Relaxed point defects in Y3Ir2Ga3O12 (Ia-3d)

Each is one defect in a periodic cell, named by the atoms that it adds and removes. Nearby atoms may have rearranged, and its site needn't be the most stable one. Unless it was free, the lattice is the bulk crystal's, which may come from another functional.

O in place of one Ga atom (Ga11Ir8O49Y12, charge -3), loosely relaxed in r2SCAN:
80
Lattice="6.2007 6.2007 -6.2007 6.2007 6.2007 6.2007 6.2007 -6.2007 -6.2007" pbc="T T T"
O 12.071 0.712 -10.47
Ga 10.836 -0.002 -9.29
Ir 9.296 3.103 -9.289
O 13.576 2.403 -8.932
O 9.625 1.189 -8.556
Ga 12.377 3.091 -7.74
O 8.582 3.45 -7.362
O 8.139 -0.345 -6.922
O 13.211 4.255 -6.598
O 6.946 -4.321 -6.509
O 11.646 1.923 -6.514
Ga 9.325 -1.553 -6.213
Ir 6.246 0.014 -6.155
Y 9.295 1.546 -6.221
Ir 6.202 6.175 -6.188
Ga 9.366 4.649 -6.132
Y 15.483 4.675 -6.139
O 6.987 1.924 -5.804
O 10.521 -0.348 -5.472
O 8.091 5.807 -5.488
O 14.354 6.56 -5.427
O 8.54 -2.701 -5.02
O 14.776 2.759 -4.984
O 10.036 3.383 -4.97
Y 6.243 -3.15 -4.623
Ga 6.177 3.093 -4.648
Y 12.401 3.148 -4.615
O 12.342 5.276 -4.442
O 12.756 0.73 -4.263
O 10.307 6.713 -4.322
O 6.545 -0.823 -4.216
O 8.992 1.119 -3.912
O 9.202 7.577 -3.869
O 15.822 4.997 -3.8
O 13.581 8.601 -3.454
O 4.997 2.359 -3.434
O 7.375 3.792 -3.444
Ir 9.26 -3.007 -3.094
Y 4.675 -0.021 -3.098
Ga 7.766 0.001 -3.105
Y 10.863 0.01 -3.094
Ir 9.276 3.047 -3.056
Ir 3.101 3.086 -3.063
Y 7.878 6.053 -3.055
Y 13.722 6.201 -3.072
O 4.997 -2.389 -2.763
O 11.205 2.335 -2.715
O 13.596 3.79 -2.68
O 9.001 -1.108 -2.284
O 2.788 1.161 -2.32
O 9.449 4.853 -2.183
O 6.541 0.801 -1.984
O 5.875 5.463 -1.903
O 12.209 7.066 -1.766
Y 6.229 3.109 -1.556
Y 12.38 9.225 -1.557
Ga 12.387 3.087 -1.5
O 8.517 2.694 -1.151
O 3.881 3.416 -1.16
O 10.006 9.029 -1.188
O 4.364 -0.418 -0.79
O 10.501 0.351 -0.72
O 8.129 6.582 -0.704
O 11.703 4.289 -0.275
Ir 6.288 -0.032 -0.044
Ga 9.324 1.556 0.036
Y 9.347 4.666 -0.04
Ir 6.22 6.214 0.011
Ga 9.333 7.776 -0.006
Y 3.196 1.486 0.066
O 5.583 1.917 0.255
O 6.958 4.31 0.338
O 11.634 10.464 0.343
O 10.517 6.573 0.763
O 10.069 2.775 1.201
Ga 6.199 3.099 1.531
O 8.977 5.022 2.378
O 5.002 3.862 2.733
Ga 7.764 6.192 3.132
O 6.529 5.455 4.292

O in place of one Ga atom (Ga11Ir8O49Y12, charge -2, atomic moments summing to 1 μB), loosely relaxed in r2SCAN:
80
Lattice="6.2007 6.2007 -6.2007 6.2007 6.2007 6.2007 6.2007 -6.2007 -6.2007" pbc="T T T"
O 12.078 0.711 -10.474
Ga 10.841 -0.002 -9.292
Ir 9.299 3.103 -9.289
O 13.579 2.408 -8.934
O 9.629 1.189 -8.557
Ga 12.377 3.097 -7.743
O 8.579 3.443 -7.36
O 8.135 -0.341 -6.917
O 13.202 4.273 -6.599
O 6.936 -4.315 -6.509
O 11.654 1.925 -6.517
Ga 9.325 -1.553 -6.209
Ir 6.239 0.013 -6.172
Y 9.313 1.548 -6.222
Ir 6.201 6.177 -6.188
Ir 12.469 6.168 -6.222
Ga 9.359 4.648 -6.132
Y 15.5 4.669 -6.144
O 6.982 1.903 -5.798
O 10.518 -0.346 -5.466
O 8.086 5.809 -5.489
O 14.344 6.556 -5.445
O 8.54 -2.7 -5.013
O 14.777 2.759 -4.992
O 10.039 3.389 -4.966
Y 6.241 -3.149 -4.621
Ga 6.179 3.088 -4.644
Y 12.413 3.14 -4.623
O 12.326 5.295 -4.439
O 12.75 0.732 -4.263
O 10.305 6.7 -4.314
O 6.549 -0.788 -4.239
O 8.986 1.144 -3.894
O 9.212 7.575 -3.864
O 15.827 4.996 -3.807
O 5 2.356 -3.429
O 7.386 3.776 -3.439
O 13.581 8.592 -3.44
Ir 9.265 -3.012 -3.09
Y 4.664 -0.019 -3.095
Ga 7.766 0.007 -3.099
Y 10.867 0.007 -3.094
Ir 3.102 3.086 -3.068
Ir 9.285 3.057 -3.055
Y 7.874 6.054 -3.059
Y 13.751 6.196 -3.081
O 5 -2.382 -2.771
O 11.198 2.351 -2.716
O 13.596 3.792 -2.695
O 9 -1.115 -2.296
O 2.784 1.166 -2.321
O 9.466 4.845 -2.193
O 6.542 0.78 -1.956
O 5.88 5.463 -1.905
O 12.199 7.032 -1.76
Y 6.216 3.112 -1.55
Y 12.386 9.233 -1.554
Ga 12.392 3.093 -1.504
O 8.519 2.696 -1.158
O 3.872 3.415 -1.161
O 10.015 9.019 -1.191
O 4.36 -0.416 -0.784
O 10.501 0.349 -0.72
O 8.127 6.571 -0.712
O 11.703 4.312 -0.29
Ga 9.324 1.556 0.033
Y 9.33 4.659 -0.027
Ir 6.219 6.214 0.011
Ga 9.326 7.771 -0.012
Y 3.183 1.487 0.063
O 5.577 1.915 0.264
O 6.953 4.308 0.341
O 11.649 10.462 0.342
O 10.521 6.568 0.748
O 10.069 2.776 1.199
Ga 6.202 3.098 1.539
O 8.974 5.022 2.38
O 5.003 3.857 2.74
Ga 7.761 6.194 3.132
O 6.528 5.455 4.295

O in place of one Ir atom (Ga12Ir7O49Y12, charge -3), loosely relaxed in r2SCAN:
80
Lattice="6.2007 6.2007 -6.2007 6.2007 6.2007 6.2007 6.2007 -6.2007 -6.2007" pbc="T T T"
O 12.034 0.843 -10.335
Ga 10.856 0.025 -9.266
Ir 9.32 3.095 -9.284
O 13.609 2.352 -8.969
O 9.6 1.18 -8.506
Ga 12.43 3.091 -7.777
O 8.641 3.391 -7.345
O 8.137 -0.387 -6.911
O 7.05 -4.152 -6.59
O 11.68 1.905 -6.562
O 13.153 4.276 -6.543
Ga 9.31 -1.601 -6.151
Ir 6.228 -0.011 -6.181
Y 9.343 1.516 -6.155
Ga 9.351 4.631 -6.163
Y 15.602 4.634 -6.157
Ir 12.412 6.185 -6.185
O 7.048 1.854 -5.825
O 10.512 -0.39 -5.419
O 8.263 5.806 -5.358
O 14.306 6.504 -5.372
O 8.566 -2.802 -4.984
O 14.781 2.756 -4.993
O 10.102 3.387 -4.992
Y 6.199 -3.249 -4.712
Y 12.437 3.102 -4.66
Ga 6.206 2.991 -4.608
O 6.6 -0.737 -4.267
O 12.79 0.798 -4.304
O 12.047 5.46 -4.271
O 9.021 1.197 -3.85
O 15.835 5.02 -3.772
O 9.632 7.397 -3.831
O 7.373 3.79 -3.411
O 13.617 8.53 -3.426
O 5.03 2.284 -3.344
Y 7.696 6.168 -3.233
Y 4.725 -0.033 -3.083
Ga 7.842 0.003 -3.074
Ir 3.122 3.087 -3.08
Ir 9.311 3.114 -3.089
Ga 10.835 6.225 -3.091
Ir 9.295 9.279 -3.089
Y 10.984 -0.053 -2.989
Y 13.947 6.196 -3.04
O 5.039 -2.374 -2.782
O 11.266 2.463 -2.822
O 13.621 3.878 -2.796
O 8.994 -1.229 -2.355
O 2.811 1.153 -2.401
O 9.631 5.033 -2.354
O 6.618 0.741 -1.882
O 5.847 5.408 -1.874
O 12.063 6.943 -1.892
Ga 12.431 3.136 -1.554
Y 6.153 3.132 -1.511
Y 12.432 9.413 -1.454
O 9.95 0.885 -1.245
O 8.427 2.944 -1.176
O 3.839 3.405 -1.158
O 10.026 8.945 -1.211
O 4.33 -0.367 -0.785
O 10.901 -0.129 -0.664
O 8.115 6.551 -0.725
O 11.613 4.303 -0.336
Y 2.965 1.469 -0.018
Y 9.33 4.708 -0.018
Ir 6.21 6.195 0.02
Ga 9.315 7.77 -0.006
Ga 9.003 1.696 0.081
O 5.486 1.902 0.366
O 6.935 4.3 0.437
O 11.542 10.213 0.421
O 10.524 6.589 0.75
O 9.982 2.774 1.182
Ga 6.186 3.09 1.619
O 9.097 5.002 2.301
O 4.986 3.783 2.813
Ga 7.827 6.16 3.018
O 6.698 5.238 4.031

O in place of one Ir atom (Ga12Ir7O49Y12, charge -5), loosely relaxed in r2SCAN:
80
Lattice="6.2007 6.2007 -6.2007 6.2007 6.2007 6.2007 6.2007 -6.2007 -6.2007" pbc="T T T"
O 11.974 0.677 -10.475
Ga 10.902 0.006 -9.193
O 13.481 2.185 -8.984
O 9.691 1.217 -8.48
Ga 12.485 3.119 -7.755
O 8.756 3.475 -7.4
O 8.19 -0.312 -6.904
O 6.878 -4.276 -6.63
O 11.7 1.987 -6.515
O 13.149 4.33 -6.538
Y 15.659 4.767 -6.366
Ga 9.411 4.7 -6.196
Ga 9.32 -1.554 -6.12
Ir 6.305 0.084 -6.124
Ir 12.479 0.101 -6.118
Y 9.387 1.586 -6.148
Ir 12.487 6.277 -6.1
O 7.132 1.974 -5.856
O 10.534 -0.34 -5.456
O 8.128 5.769 -5.522
O 14.378 6.548 -5.272
O 8.383 -2.781 -5.125
O 10.126 3.488 -4.987
O 14.718 2.876 -4.906
Y 6.105 -3.359 -4.698
Y 12.457 3.183 -4.615
Ga 6.152 2.83 -4.528
O 6.694 -0.445 -4.17
O 12.749 0.928 -4.228
O 12.092 5.493 -4.213
O 9.623 7.277 -4.016
O 9.075 1.295 -3.889
O 15.876 5.002 -3.642
O 7.306 3.802 -3.459
Y 7.704 6.103 -3.361
O 13.701 8.515 -3.328
Ir 3.199 -3.097 -3.106
O 5.016 2.282 -3.142
Ir 9.298 3.196 -3.1
Ga 10.852 6.282 -3.082
Y 4.817 -0.004 -3.022
Ir 3.104 3.095 -3.004
Y 13.989 6.254 -3.016
Y 10.968 -0.165 -2.946
Ga 7.994 0.166 -2.869
O 5.126 -2.328 -2.793
O 11.205 2.558 -2.729
O 13.619 3.921 -2.711
O 8.861 -1.423 -2.504
O 2.741 1.104 -2.398
O 9.611 5.124 -2.329
O 12.066 6.951 -1.872
O 6.642 0.839 -1.779
O 5.974 5.494 -1.819
Ga 12.408 3.207 -1.5
O 9.455 0.56 -1.38
Y 6.197 3.179 -1.386
O 9.903 8.859 -1.423
Y 12.243 9.46 -1.434
O 8.482 3.061 -1.186
O 3.873 3.403 -1.075
O 4.385 -0.227 -0.706
O 8.232 6.695 -0.444
O 11.697 4.383 -0.227
Y 2.84 1.499 -0.097
Ga 9.033 1.674 -0.051
Y 9.381 4.816 -0.006
Ga 9.534 7.991 0.164
O 7.04 4.423 0.437
O 5.765 2.03 0.492
O 11.024 9.456 0.56
O 10.624 6.64 0.834
O 10.008 2.74 1.101
Ga 6.37 3.331 1.789
O 9.262 5.016 2.28
O 4.783 3.698 2.659
Ga 7.876 6.151 2.83
Ir 2.953 2.949 2.95
O 6.763 4.821 3.253
O 5.173 5.174 5.173

Y in place of one O atom (Ga12Ir8O47Y13, charge +1), loosely relaxed in r2SCAN:
80
Lattice="6.2007 6.2007 -6.2007 6.2007 6.2007 6.2007 6.2007 -6.2007 -6.2007" pbc="T T T"
Ir 12.478 0.085 -12.254
O 13.672 2.455 -8.979
O 9.529 1.134 -8.461
Ga 11.474 0.915 -8.271
Ga 12.434 3.224 -7.815
O 8.594 3.427 -7.424
O 8.093 -0.378 -6.898
O 11.648 1.928 -6.559
O 7.002 -4.226 -6.503
O 13.116 4.313 -6.526
Y 15.398 4.54 -6.299
Ga 9.352 4.649 -6.258
Ga 9.362 -1.552 -6.238
Y 9.163 1.56 -6.104
O 6.896 1.927 -5.879
O 10.511 -0.319 -5.47
O 8.188 5.842 -5.457
O 14.356 6.61 -5.538
O 14.689 2.694 -5.08
O 10.091 3.435 -5.07
O 8.629 -2.728 -5.015
Y 6.364 -2.968 -4.678
Ga 6.131 3.137 -4.687
Y 12.391 3.107 -4.63
Y 16.645 6.699 -4.411
O 6.571 -0.713 -4.299
O 12.76 0.778 -4.294
O 12.07 5.48 -4.292
O 15.612 4.898 -3.98
O 9.622 7.43 -3.865
O 8.977 1.197 -3.843
O 4.967 2.364 -3.479
O 7.373 3.838 -3.518
O 13.616 8.497 -3.423
Ir 15.43 3.05 -3.156
Ir 9.291 3.137 -3.183
Y 7.737 6.122 -3.209
Y 10.917 -0.052 -3.12
Y 4.649 0.033 -3.123
Ga 7.766 0.027 -3.107
Ga 10.829 6.24 -3.135
Ir 15.509 9.262 -3.121
Y 13.888 6.085 -2.962
O 5.008 -2.28 -2.813
O 11.168 2.328 -2.749
O 13.526 3.79 -2.748
O 8.99 -1.143 -2.358
O 2.766 1.133 -2.361
O 9.63 5.029 -2.42
O 6.56 0.763 -1.921
O 12.017 6.95 -1.905
O 5.92 5.309 -1.838
Y 6.123 3.116 -1.593
Y 12.413 9.356 -1.581
Ga 12.351 3.056 -1.533
O 8.475 2.897 -1.323
O 3.79 3.406 -1.245
O 10.077 8.943 -1.196
O 4.326 -0.318 -0.757
O 8.126 6.489 -0.77
O 10.517 0.359 -0.623
Ga 9.153 1.603 -0.32
O 11.632 4.284 -0.332
Ir 6.213 0.03 -0.002
Y 3.117 1.552 -0.013
Y 9.321 4.665 -0.017
Ir 12.379 6.203 -0.007
Ga 9.298 7.717 -0.048
Ir 6.258 6.153 0.052
O 5.47 1.935 0.31
O 11.653 10.561 0.317
O 6.997 4.279 0.372
O 10.483 6.543 0.735
O 10.01 2.641 1.097
Ga 6.256 3.059 1.549
O 9.017 4.962 2.312
O 5.056 3.829 2.713
Ir 3.151 3.133 3.088
Ga 7.777 6.148 3.057
O 6.562 5.375 4.153

Y in place of one O atom (Ga12Ir8O47Y13, charge +3), loosely relaxed in r2SCAN:
80
Lattice="6.2007 6.2007 -6.2007 6.2007 6.2007 6.2007 6.2007 -6.2007 -6.2007" pbc="T T T"
Ir 12.484 0.144 -12.249
Y 10.627 0.592 -10.52
Ir 9.271 -3.109 -9.264
O 13.479 2.249 -9.071
O 9.68 1.1 -8.459
Ga 10.379 -0.626 -8.044
Ga 12.369 3.05 -7.807
O 8.613 3.462 -7.454
O 8.138 -0.344 -6.909
O 7.03 -4.189 -6.572
O 13.129 4.263 -6.598
O 11.657 1.91 -6.545
Y 15.405 4.57 -6.367
Ga 9.371 4.69 -6.292
Y 9.248 1.654 -6.122
Ga 9.182 -1.496 -5.914
O 6.914 1.969 -5.887
O 10.48 -0.285 -5.457
O 8.218 5.917 -5.521
O 14.416 6.537 -5.414
O 10.095 3.505 -5.069
O 8.581 -2.863 -4.965
O 14.784 2.773 -4.977
Y 6.338 -2.893 -4.743
Y 12.405 3.104 -4.677
Ga 6.148 3.155 -4.674
O 12.754 0.725 -4.376
O 6.635 -0.691 -4.332
O 12.06 5.476 -4.315
O 9.001 1.215 -3.851
O 9.66 7.422 -3.905
O 15.831 5.021 -3.554
O 7.418 3.858 -3.522
O 5.005 2.398 -3.411
O 13.585 8.573 -3.449
Ir 9.327 3.145 -3.183
Y 7.809 6.179 -3.232
Y 4.686 0.019 -3.139
Y 10.925 -0.002 -3.098
Ga 7.795 0.052 -3.101
Ga 10.837 6.234 -3.138
Y 13.821 6.221 -3.063
Ir 15.535 9.249 -3.14
Ir 9.267 9.253 -3.073
O 5.036 -2.365 -2.857
O 11.211 2.333 -2.782
O 13.568 3.867 -2.784
O 8.995 -1.166 -2.381
O 2.769 1.124 -2.436
O 9.634 5.044 -2.406
O 5.968 5.527 -2.094
O 6.59 0.776 -1.921
O 12.016 6.986 -1.922
Y 6.28 3.106 -1.604
Ga 12.379 3.112 -1.589
Y 12.407 9.381 -1.569
O 8.534 2.858 -1.307
O 3.857 3.782 -1.184
O 10.062 8.944 -1.173
O 4.373 -0.299 -0.805
O 8.116 6.545 -0.75
O 10.507 0.363 -0.571
O 11.636 4.327 -0.383
Ga 9.145 1.585 -0.231
Y 3.132 1.557 -0.097
Ir 6.215 6.206 -0.063
Ir 6.245 0.011 -0.019
Y 9.316 4.686 -0.042
Ir 12.398 6.246 -0.03
Ga 9.3 7.747 0.018
O 5.471 1.936 0.252
O 6.955 4.29 0.313
O 11.625 10.62 0.382
O 10.504 6.548 0.736
O 10.064 2.634 1.107
Ga 6.176 3.108 1.528
O 9.036 4.928 2.302
O 4.941 3.797 2.739
Ga 7.771 6.12 3.002
O 6.554 5.389 4.142

Y in place of one O atom (Ga12Ir8O47Y13, charge -1), loosely relaxed in r2SCAN:
80
Lattice="6.2007 6.2007 -6.2007 6.2007 6.2007 6.2007 6.2007 -6.2007 -6.2007" pbc="T T T"
Ir 12.437 0.065 -12.206
Ir 9.347 3.152 -9.246
O 13.683 2.409 -8.992
O 9.51 1.183 -8.478
Ga 11.428 0.877 -8.431
Ga 12.475 3.199 -7.802
O 8.537 3.453 -7.354
O 8.129 -0.393 -6.907
O 11.651 1.92 -6.607
O 13.135 4.322 -6.511
O 6.981 -4.235 -6.442
Y 15.447 4.518 -6.307
Ga 9.385 -1.558 -6.214
Ir 6.228 0.002 -6.183
Ga 9.334 4.643 -6.194
Y 9.179 1.561 -6.147
O 6.902 1.932 -5.885
O 10.535 -0.324 -5.473
O 14.302 6.7 -5.462
O 8.166 5.834 -5.422
O 14.717 2.689 -5.086
O 8.659 -2.755 -5.02
O 10.102 3.42 -5.033
Ga 6.156 3.149 -4.695
Y 6.351 -2.869 -4.644
Y 12.399 3.086 -4.64
Y 16.43 6.991 -4.627
O 12.75 0.8 -4.294
O 12.111 5.434 -4.277
O 6.636 -0.641 -4.223
O 8.97 1.206 -3.982
O 15.672 4.968 -4.018
O 9.663 7.293 -3.896
O 4.959 2.418 -3.515
O 7.38 3.827 -3.495
O 13.662 8.55 -3.386
Ir 15.447 3.101 -3.17
Y 7.735 6.121 -3.202
Y 10.875 -0.058 -3.115
Y 4.635 0.067 -3.148
Ir 9.285 3.099 -3.146
Ga 10.859 6.154 -3.105
Ir 9.39 9.228 -3.142
Y 13.933 6.055 -2.981
Ga 7.826 0.1 -2.928
O 11.183 2.314 -2.754
O 5.045 -2.202 -2.715
O 13.53 3.768 -2.745
O 9.038 -1.332 -2.456
O 2.743 1.192 -2.354
O 9.634 4.984 -2.378
O 6.285 0.835 -1.897
O 12.052 6.904 -1.902
O 5.904 5.336 -1.825
Y 6.114 3.143 -1.574
Y 12.417 9.354 -1.586
Ga 12.364 3.012 -1.518
O 8.465 2.942 -1.234
O 3.792 3.414 -1.246
O 10.096 8.896 -1.197
Ga 8.749 1.125 -0.988
O 8.143 6.475 -0.762
O 4.279 -0.323 -0.715
O 10.545 0.32 -0.616
O 11.694 4.305 -0.379
Ir 6.17 0.043 0.019
Y 3.104 1.539 0.007
Y 9.343 4.568 0.018
Ir 6.263 6.174 0.042
Ga 9.32 7.682 -0.041
O 11.671 10.53 0.283
O 5.451 1.947 0.353
O 6.984 4.3 0.394
O 10.521 6.521 0.731
O 10.233 2.938 1.292
Ga 6.3 3.054 1.564
O 9.001 5.025 2.355
O 5.066 3.796 2.709
Ga 7.753 6.19 3.079
O 6.536 5.377 4.13

Y in place of one O atom (Ga12Ir8O47Y13, charge -3), loosely relaxed in r2SCAN:
80
Lattice="6.2007 6.2007 -6.2007 6.2007 6.2007 6.2007 6.2007 -6.2007 -6.2007" pbc="T T T"
Ir 12.437 0.082 -12.199
O 13.506 2.338 -9.132
O 9.393 1.324 -8.565
Ga 10.959 -0.188 -8.329
Ga 12.359 3.022 -7.829
O 8.532 3.473 -7.367
O 8.049 -0.345 -6.893
O 13.092 4.251 -6.597
Ga 9.626 -1.405 -6.533
O 11.684 1.87 -6.546
O 6.972 -4.203 -6.427
Y 15.395 4.589 -6.294
Y 9.284 1.522 -6.234
Ga 9.307 4.656 -6.194
Ir 12.388 6.191 -6.165
O 6.918 1.941 -5.91
O 14.334 6.673 -5.453
O 8.16 5.849 -5.417
O 10.664 -0.374 -5.271
O 8.735 -2.601 -5.172
O 14.71 2.774 -5.065
O 10.086 3.43 -5.046
Y 6.449 -2.686 -4.723
Ga 6.168 3.138 -4.713
Y 12.385 3.108 -4.666
Y 16.495 7.081 -4.531
O 12.756 0.884 -4.257
O 6.618 -0.528 -4.225
O 12.084 5.433 -4.243
O 8.982 1.239 -4.021
O 15.664 4.979 -4.008
O 9.627 7.32 -3.899
O 7.397 3.803 -3.552
O 5.011 2.384 -3.504
O 13.611 8.585 -3.369
Ir 9.289 3.116 -3.153
Y 7.599 6.176 -3.191
Ir 3.104 -2.992 -3.09
Y 10.87 -0.045 -3.094
Y 4.623 0.069 -3.126
Ga 10.805 6.172 -3.099
Y 13.925 6.103 -2.964
Ga 7.86 0.151 -2.944
O 5.038 -2.242 -2.755
O 13.575 3.762 -2.756
O 11.185 2.34 -2.738
O 8.989 -1.307 -2.484
O 9.579 5.011 -2.387
O 2.729 1.189 -2.333
O 6.321 0.731 -1.878
O 12.002 6.939 -1.913
O 6.434 5.1 -1.631
Y 12.402 9.351 -1.567
Y 6.202 2.99 -1.547
Ga 12.388 3.04 -1.535
O 3.922 3.183 -1.267
O 8.52 2.952 -1.206
O 10.005 8.959 -1.248
Ga 8.826 1.147 -0.97
O 8.165 6.594 -0.763
O 4.285 -0.318 -0.694
O 10.55 0.328 -0.572
O 11.664 4.35 -0.449
Y 9.312 4.643 0.011
Ir 12.392 6.246 0.005
Ga 9.318 7.771 -0.018
Y 3.086 1.584 0.055
Ir 6.336 6.168 0.098
O 11.652 10.531 0.288
O 5.498 1.899 0.41
O 7.064 4.318 0.592
O 10.483 6.603 0.763
O 10.258 3.008 1.268
Ga 6.229 3.077 1.618
O 9.032 5.117 2.333
O 4.968 3.742 2.783
Ir 3.079 3.054 2.987
Ir 9.291 9.28 3.045
Ga 7.746 6.211 3.065
O 6.537 5.33 4.068

Y in place of one O atom (Ga12Ir8O47Y13, charge -2, atomic moments summing to 0.7 μB), loosely relaxed in r2SCAN:
80
Lattice="6.2007 6.2007 -6.2007 6.2007 6.2007 6.2007 6.2007 -6.2007 -6.2007" pbc="T T T"
Ir 12.435 0.078 -12.189
O 13.482 2.3 -9.12
O 9.526 1.308 -8.598
Ga 10.686 -0.449 -8.378
Ga 12.387 3.059 -7.812
O 8.556 3.458 -7.378
O 8.055 -0.315 -6.889
O 11.697 1.879 -6.568
O 13.117 4.264 -6.581
O 6.97 -4.208 -6.429
Ga 9.527 -1.463 -6.425
Y 15.42 4.578 -6.302
Ir 6.197 0.062 -6.191
Y 9.316 1.533 -6.225
Ga 9.323 4.646 -6.203
Ir 12.4 6.203 -6.167
O 6.934 1.956 -5.901
O 8.165 5.834 -5.424
O 14.348 6.679 -5.443
O 10.609 -0.357 -5.311
O 8.704 -2.637 -5.133
O 14.727 2.773 -5.046
O 10.102 3.429 -5.048
Y 6.428 -2.693 -4.716
Ga 6.181 3.14 -4.695
Y 12.398 3.099 -4.66
Y 16.478 7.11 -4.575
O 12.742 0.857 -4.272
O 6.619 -0.528 -4.227
O 12.099 5.435 -4.248
O 8.99 1.245 -4.015
O 15.706 4.997 -3.977
O 9.641 7.314 -3.898
O 5.014 2.397 -3.488
O 7.407 3.811 -3.521
O 13.636 8.589 -3.367
Ir 9.305 3.118 -3.153
Y 7.681 6.163 -3.198
Ir 3.134 -2.987 -3.094
Y 10.866 -0.042 -3.099
Y 4.628 0.077 -3.123
Ga 10.828 6.172 -3.1
Ga 7.854 0.154 -2.951
Y 13.903 6.129 -2.972
O 5.058 -2.233 -2.753
O 11.2 2.338 -2.743
O 13.582 3.782 -2.749
O 8.982 -1.314 -2.475
O 9.597 5.017 -2.386
O 2.733 1.196 -2.338
O 6.327 0.775 -1.874
O 12.014 6.953 -1.914
O 6.278 5.24 -1.749
Y 12.411 9.361 -1.556
Y 6.224 3.039 -1.519
Ga 12.391 3.048 -1.533
O 8.533 2.958 -1.214
O 3.919 3.193 -1.232
O 10.01 8.944 -1.235
Ga 8.813 1.143 -0.98
O 8.149 6.567 -0.756
O 4.297 -0.321 -0.698
O 10.557 0.33 -0.582
O 11.677 4.364 -0.447
Y 3.095 1.558 0.049
Y 9.323 4.644 0.018
Ga 9.305 7.756 -0.009
Ir 6.295 6.179 0.067
O 11.656 10.531 0.303
O 5.496 1.895 0.419
O 7.003 4.283 0.477
O 10.486 6.593 0.762
O 10.282 3.027 1.263
Ga 6.24 3.077 1.619
O 9.005 5.113 2.327
O 4.967 3.747 2.781
Ir 3.079 3.039 3.01
Ga 7.738 6.22 3.07
Ir 9.297 9.286 3.064
O 6.535 5.349 4.094

Ga in place of one O atom (Ga13Ir8O47Y12, charge +1), loosely relaxed in r2SCAN:
80
Lattice="6.2007 6.2007 -6.2007 6.2007 6.2007 6.2007 6.2007 -6.2007 -6.2007" pbc="T T T"
Ga 11.351 0.992 -10.626
Ir 9.321 3.048 -9.282
O 13.516 2.255 -9.1
Ga 10.691 -0.095 -8.782
O 9.396 1.194 -8.325
Ga 12.387 3.035 -7.819
O 8.56 3.464 -7.409
O 8.089 -0.423 -6.895
O 7.024 -4.185 -6.587
O 11.656 1.878 -6.568
O 13.155 4.242 -6.616
Ir 6.232 -6.087 -6.22
Ga 9.373 -1.544 -6.203
Y 15.525 4.632 -6.225
Ga 9.302 4.662 -6.223
Ir 12.417 6.16 -6.206
Y 9.226 1.576 -6.107
O 6.912 1.929 -5.855
O 10.52 -0.313 -5.462
O 8.118 5.886 -5.477
O 14.344 6.498 -5.48
O 8.675 -2.765 -5.018
O 14.777 2.798 -5.019
O 10.038 3.456 -5.025
Y 6.481 -2.732 -4.754
Ga 6.156 3.147 -4.662
Y 12.416 3.102 -4.698
O 6.611 -0.606 -4.267
O 12.81 0.808 -4.278
O 12.042 5.431 -4.297
O 9.628 7.37 -3.872
O 9.013 1.198 -3.803
O 15.82 4.996 -3.68
O 7.373 3.851 -3.456
O 5.02 2.366 -3.424
O 13.596 8.531 -3.425
Y 4.676 0.012 -3.089
Y 10.935 -0.029 -3.13
Ir 3.09 3.071 -3.086
Ir 9.302 3.124 -3.116
Y 7.763 6.139 -3.136
Ga 10.839 6.198 -3.118
Y 13.903 6.172 -3.091
Ir 9.288 9.254 -3.099
Ga 7.826 0.039 -3.027
O 5.055 -2.367 -2.857
O 11.2 2.376 -2.805
O 13.58 3.839 -2.799
O 9.002 -1.214 -2.361
O 2.79 1.12 -2.38
O 9.606 5.034 -2.373
O 6.578 0.746 -1.882
O 12.037 6.921 -1.91
O 5.938 5.344 -1.783
Ga 12.378 3.118 -1.602
Y 12.418 9.316 -1.568
Y 6.225 3.06 -1.534
O 8.567 2.812 -1.187
O 3.88 3.443 -1.199
O 10.048 8.953 -1.188
O 4.314 -0.351 -0.755
O 10.507 0.362 -0.848
O 8.139 6.532 -0.739
O 11.602 4.306 -0.372
Ga 9.25 1.513 -0.118
Y 3.13 1.538 -0.042
Y 9.29 4.682 0.004
Ir 12.387 6.221 -0.004
Ga 9.304 7.764 0.011
Ir 6.253 6.193 0.053
O 5.481 1.876 0.342
O 11.684 10.561 0.298
O 6.978 4.269 0.402
O 10.495 6.567 0.757
O 10.171 2.49 1.231
Ga 6.199 3.066 1.57
O 9.065 4.946 2.301
O 4.966 3.782 2.759
Ga 7.808 6.127 3.036
O 6.592 5.33 4.13
